Relaxed surfaces of Ni (Fm-3m)

Miller indices refer to the conventional cell with roughly a = 3.5 Å. A slab's termination, or an adsorbate's site, needn't be the most stable one. Unless it was free, the lattice is the bulk crystal's, which may come from another functional.

A (111) slab with N added as an adsorbate (NNi16, net moment 9.3 μB), relaxed in RPBE with the first 8 atoms held:
17
Lattice="5.0247 0 0 -2.5123 4.3515 0 0 0 20.1339" pbc="T T F"
Ni 0 0 5.765
Ni 2.512 0 5.765
Ni -1.256 2.176 5.765
Ni 1.256 2.176 5.765
Ni 0 1.45 7.792
Ni 2.512 1.45 7.792
Ni -1.256 3.626 7.792
Ni 1.256 3.626 7.792
Ni 2.512 2.901 9.799
Ni 1.253 0.727 9.851
Ni 3.771 0.727 9.851
Ni 0 2.897 9.851
Ni 2.512 0 11.814
Ni 0 0.016 11.96
Ni -1.243 2.168 11.96
Ni 1.242 2.168 11.96
N 2.512 2.901 12.939

A (111) slab with N added as an adsorbate (NNi16, net moment 9.5 μB), relaxed in RPBE with the first 8 atoms held:
17
Lattice="5.0247 0 0 -2.5123 4.3515 0 0 0 20.1339" pbc="T T F"
Ni 0 0 5.765
Ni 2.512 0 5.765
Ni -1.256 2.176 5.765
Ni 1.256 2.176 5.765
Ni 0 1.45 7.792
Ni 2.512 1.45 7.792
Ni -1.256 3.626 7.792
Ni 1.256 3.626 7.792
Ni 1.256 0.726 9.829
Ni 3.769 0.726 9.829
Ni 0 2.9 9.829
Ni 2.512 2.901 9.867
Ni 2.512 0 11.819
Ni 1.271 2.184 11.968
Ni 3.754 2.184 11.968
Ni 2.512 4.335 11.968
N 0 1.45 12.945
